Relaxed structures from a DFT study of the aqueous equilibrium [Al(C3H2O4)(H2O)4]⁺ ⇌ [Al(C3H2O4)(OH)(H2O)3] + H⁺; ligand, in any protonation state: malonate

They can include metastable forms and fragments. Learned potentials proposed many of the starting structures.

A dissolved species (1 Al, 3 C, 10 H and 8 O atoms, charge +1, singlet), relaxed in B3LYP-D4 in a continuum of water:
22
pbc="F F F"
Al 0.379 -0.517 -0.127
O 0.556 3.295 0.978
C 0.094 2.217 0.597
O 0.849 1.205 0.304
C -1.41 2.059 0.412
C -2.016 0.711 0.777
O -1.334 -0.358 0.49
O -3.135 0.656 1.289
H -1.599 2.196 -0.669
H -1.937 2.86 0.942
O 0.968 -1.226 1.592
O 2.168 -0.736 -0.802
O -0.162 -0.053 -1.935
O 0.101 -2.38 -0.608
H -0.58 -2.608 -1.264
H 0.37 -0.333 -2.699
H 2.855 -0.089 -0.568
H 0.41 -1.039 2.366
H -1.097 -0.131 -2.187
H 1.89 -1.085 1.867
H 2.587 -1.611 -0.859
H 0.042 -3.036 0.107

A dissolved species (1 Al, 3 C, 12 H and 9 O atoms, charge +1, singlet), relaxed in B3LYP-D4 in a continuum of water:
25
pbc="F F F"
Al 0.001 0.183 -0.965
O -1.202 0.018 0.414
C -1.382 -0.468 1.596
O -2.476 -0.431 2.165
C -0.18 -1.084 2.322
C 0.564 -0.027 3.131
O 0.405 0.086 4.341
O 1.375 0.773 2.478
H -0.549 -1.844 3.018
H 0.506 -1.539 1.597
O -0.221 2.128 -1.033
O 0.197 -1.739 -1.249
O 0.973 0.379 -2.673
O -1.559 0.052 -2.132
O 1.483 0.298 0.038
H -1.103 2.508 -1.185
H 1.442 1.213 -2.844
H 0.761 -2.227 -0.626
H 1.441 0.571 1.446
H -2.436 0.245 -1.761
H -0.594 -2.282 -1.404
H -1.532 0.411 -3.035
H 1.566 -0.34 -2.948
H 0.186 2.636 -0.31
H 2.334 0.479 -0.381

A dissolved species (1 Al, 3 C, 12 H and 9 O atoms, charge +1, singlet), relaxed in B3LYP-D4 in a continuum of water:
25
pbc="F F F"
Al 0.532 -0.484 -0.768
O -1.002 0.403 -0.175
C -1.004 1.552 0.415
O -0.322 2.522 0.04
C -1.859 1.644 1.656
C -1.322 0.928 2.899
O -0.227 0.209 2.859
O -1.944 1.041 3.95
H -2.017 2.694 1.938
H -2.843 1.194 1.45
O -0.36 -0.751 -2.487
O -0.202 -2.222 -0.274
O 1.307 1.158 -1.478
O 1.234 -0.249 0.875
O 2.059 -1.389 -1.57
H -0.119 -1.498 -3.062
H -1.325 -0.65 -2.534
H 0.159 -2.662 0.514
H -0.4 -2.912 -0.929
H 1.249 1.299 -2.438
H 0.796 1.904 -1.041
H 2.108 -0.587 1.105
H 0.337 0.073 1.981
H 2.261 -2.302 -1.304
H 2.906 -0.914 -1.623

A dissolved species with 12 outer waters (1 Al, 3 C, 34 H and 20 O atoms, charge +1, singlet), relaxed in B3LYP-D4 in a continuum of water:
58
pbc="F F F"
Al 0.195 0.194 -0.626
O -1.268 -0.02 -4.273
C -0.928 0.566 -3.238
O -0.981 -0.01 -2.079
C -0.453 2.005 -3.273
C 0.839 2.287 -2.516
O 1.141 1.553 -1.511
O 1.551 3.238 -2.885
H -1.232 2.612 -2.777
H -0.361 2.358 -4.306
O 1.284 -1.163 -1.461
O -0.758 -1.136 0.347
O -0.957 1.507 0.154
O 1.454 0.368 0.775
H 0.876 -1.675 -2.212
H 1.829 -1.797 -0.924
H -0.983 -0.921 1.296
H -0.49 -2.093 0.316
H -1.94 1.38 0.231
H -0.638 2.184 0.815
H 1.746 -0.345 1.405
H 1.97 1.204 0.939
O -3.938 0.03 2.806
H -4.235 0.73 3.408
H -3.918 0.447 1.91
O 0.17 -2.443 -3.567
H -0.459 -1.767 -3.897
H -0.387 -3.189 -3.294
O -3.589 1.022 0.278
H -4.171 1.722 -0.054
H -3.661 0.273 -0.373
O -3.496 -1.008 -1.509
H -2.563 -0.815 -1.754
H -3.467 -1.87 -1.067
O 3.486 3.881 -1.068
H 4.329 3.527 -1.391
H 2.818 3.627 -1.757
O 0.01 -3.697 0.486
H -0.397 -4.4 -0.043
H 0.96 -3.665 0.23
O 0.035 3.355 1.772
H -0.13 3.222 2.717
H 1.003 3.199 1.652
O 0.122 -2.95 3.213
H -0.492 -2.182 3.211
H -0.018 -3.369 2.338
O -1.322 -0.595 2.89
H -0.827 0.184 3.183
H -2.284 -0.348 2.953
O 2.296 -1.589 2.379
H 2.931 -1.387 3.083
H 1.546 -2.093 2.8
O 2.599 -2.932 0.054
H 3.453 -3.327 -0.177
H 2.705 -2.5 0.938
O 2.649 2.698 1.201
H 3.34 2.78 1.876
H 3.006 3.133 0.377

A dissolved species (1 Al, 3 C, 9 H and 8 O atoms, singlet), relaxed in B3LYP-D4 in a continuum of water:
21
pbc="F F F"
Al 0.049 0.729 -0.409
O 1.597 -0.217 0.032
C 1.757 -1.311 0.697
O 2.859 -1.859 0.824
C 0.538 -1.913 1.385
C -0.788 -1.817 0.644
O -1.037 -0.729 -0.011
O -1.599 -2.746 0.715
H 0.406 -1.346 2.325
H 0.738 -2.955 1.658
O -1.668 1.626 -0.853
O 0.138 0.009 -2.273
O -0.186 1.347 1.478
O 0.87 2.241 -0.875
H -1.64 2.337 -1.514
H -2.425 1.06 -1.078
H 0.183 0.66 -2.992
H -0.518 -0.657 -2.539
H -0.948 1.015 1.981
H -0.16 2.308 1.618
H 1.833 2.22 -0.813

A dissolved species (1 Al, 3 C, 11 H and 9 O atoms, singlet), relaxed in B3LYP-D4 in a continuum of water:
24
pbc="F F F"
Al 1.094 -0.773 -0.031
O -0.156 0.315 0.84
C -0.515 1.539 0.634
O 0.279 2.435 0.285
C -1.989 1.817 0.767
C -2.791 1.332 -0.463
O -4.009 1.615 -0.479
O -2.192 0.686 -1.38
H -2.391 1.288 1.645
H -2.173 2.892 0.893
O 2.261 -1.91 -0.74
O 1.939 -1.04 1.727
O 0.127 -0.392 -1.67
O -0.177 -2.243 0.416
O 2.218 0.813 -0.286
H 2.275 -1.982 -1.702
H 1.395 -0.921 2.523
H 2.453 -1.854 1.856
H 0.05 -1.097 -2.331
H -0.794 0.035 -1.554
H -0.08 -3.06 -0.1
H -1.125 -2.029 0.431
H 2.649 0.905 -1.15
H 1.652 1.629 -0.132

A dissolved species (1 Al, 3 C, 7 H and 7 O atoms, singlet), relaxed in B3LYP-D4 in a continuum of water:
18
pbc="F F F"
Al 0.592 0.677 -0.015
O -0.136 -0.221 1.43
C -1.155 -1.019 1.485
O -1.508 -1.574 2.528
C -1.957 -1.225 0.206
C -1.165 -1.267 -1.09
O -0.187 -0.414 -1.227
O -1.47 -2.052 -1.986
H -2.582 -2.121 0.293
H -2.632 -0.353 0.126
O 1.633 1.395 -1.525
O 2.271 0.072 0.587
O 0.08 2.302 0.369
H 1.643 2.359 -1.646
H 1.501 0.999 -2.403
H 2.405 -0.337 1.459
H 3.124 0.385 0.244
H -0.458 2.396 1.166

A dissolved species (1 Al, 3 C, 9 H and 8 O atoms, singlet), relaxed in B3LYP-D4 in a continuum of water:
21
pbc="F F F"
Al -0.309 0.109 0.768
O 0.447 1.54 -0.165
C 1.044 1.579 -1.308
O 1.45 2.634 -1.812
C 1.289 0.261 -2.033
C 0.205 -0.801 -1.913
O -0.381 -0.94 -0.768
O -0.059 -1.52 -2.883
H 1.511 0.451 -3.089
H 2.198 -0.174 -1.579
O -1.119 -1.479 1.645
O -2.136 0.75 0.273
O 1.49 -0.677 1.143
O -0.369 0.919 2.354
H -2.646 0.227 -0.367
H -0.063 1.834 2.36
H -1.661 -1.32 2.435
H 1.696 -1.553 0.775
H 1.759 -0.696 2.076
H -1.608 -2.106 1.087
H -2.739 0.961 1.004

A dissolved species (1 Al, 3 C, 7 H and 7 O atoms, singlet), relaxed in B3LYP-D4 in a continuum of water:
18
pbc="F F F"
Al 0.597 0.681 -0.016
O -0.107 -0.232 1.432
C -1.136 -1.018 1.494
O -1.48 -1.58 2.536
C -1.957 -1.2 0.223
C -1.181 -1.245 -1.083
O -0.196 -0.401 -1.228
O -1.506 -2.023 -1.977
H -2.596 -2.086 0.311
H -2.619 -0.316 0.159
O 1.649 1.465 -1.484
O 2.28 0.065 0.563
O 0.042 2.294 0.357
H 1.314 2.3 -1.854
H 1.912 0.91 -2.238
H 2.393 -0.413 1.402
H 3.137 0.428 0.283
H -0.545 2.37 1.12

A dissolved species (1 Al, 3 C, 7 H and 7 O atoms, singlet), relaxed in B3LYP-D4 in a continuum of water:
18
pbc="F F F"
Al 0.594 0.663 -0.022
O -0.123 -0.248 1.421
C -1.151 -1.033 1.479
O -1.508 -1.585 2.523
C -1.96 -1.231 0.202
C -1.178 -1.266 -1.1
O -0.198 -0.415 -1.237
O -1.493 -2.042 -1.999
H -2.586 -2.126 0.288
H -2.635 -0.357 0.132
O 1.626 1.349 -1.551
O 2.28 0.089 0.594
O 0.072 2.283 0.369
H 1.883 2.287 -1.549
H 1.293 1.147 -2.442
H 2.418 -0.273 1.485
H 3.131 0.391 0.237
H -0.463 2.368 1.17

A dissolved species with 12 outer waters (1 Al, 3 C, 33 H and 20 O atoms, singlet), relaxed in B3LYP-D4 in a continuum of water:
57
pbc="F F F"
Al -0.072 0.826 0.461
O 1.531 -0.085 0.853
C 1.762 -1.181 1.467
O 2.885 -1.727 1.436
C 0.653 -1.81 2.291
C -0.762 -1.673 1.755
O -1.056 -0.666 1.025
O -1.614 -2.525 2.074
H 0.66 -1.288 3.265
H 0.876 -2.864 2.493
O -1.799 1.647 0.039
O -0.07 0.014 -1.334
O -0.253 1.488 2.298
O 0.804 2.322 -0.091
H -1.745 2.419 -0.565
H -2.505 1.027 -0.316
H -0.304 0.615 -2.101
H -0.682 -0.772 -1.412
H -1.152 1.332 2.703
H -0.03 2.446 2.399
H 1.727 2.187 -0.392
O -0.846 3.63 -1.625
H -0.808 4.597 -1.589
H -0.083 3.275 -1.071
O 0.152 -3.234 -3.35
H -0.032 -3.16 -4.299
H 0.88 -2.591 -3.177
O 4.163 -0.733 -0.859
H 3.489 -1.014 -1.517
H 3.803 -1.064 -0.004
O -1.673 -2.103 -1.683
H -1.103 -2.582 -2.339
H -1.684 -2.665 -0.893
O -0.636 1.595 -3.397
H -0.784 2.449 -2.924
H -1.493 1.369 -3.79
O -3.608 -0.105 -0.791
H -3.058 -0.783 -1.229
H -3.821 -0.492 0.091
O 0.681 4.02 1.95
H -0.001 4.682 1.763
H 0.798 3.513 1.095
O 3.488 1.958 -0.889
H 3.757 1.005 -0.877
H 3.677 2.258 -1.791
O -2.673 0.962 3.334
H -3.161 0.292 2.799
H -3.244 1.746 3.335
O 2.035 -1.298 -2.627
H 1.369 -0.771 -2.126
H 2.227 -0.767 -3.415
O -3.913 -1.042 1.81
H -3.175 -1.699 1.888
H -4.7 -1.477 2.172
O 3.456 -4.084 2.742
H 4.416 -4.18 2.66
H 3.249 -3.237 2.28
